Relaxed structures: bilayer YTe2Se

The layers stand free in vacuum.

One layer alone (2 Se, 4 Te and 2 Y atoms), relaxed in r2SCAN+rVV10:
8
Lattice="4.233 0 0 0 4.2312 0 0 0 37.8" pbc="T T F"
Te 3.175 0 20.768
Te 1.058 2.116 20.768
Y 3.175 2.116 23.341
Se 1.058 0 24.013
Se 3.175 2.116 26.213
Y 1.058 0 26.885
Te 3.175 0 29.457
Te 1.058 2.116 29.457
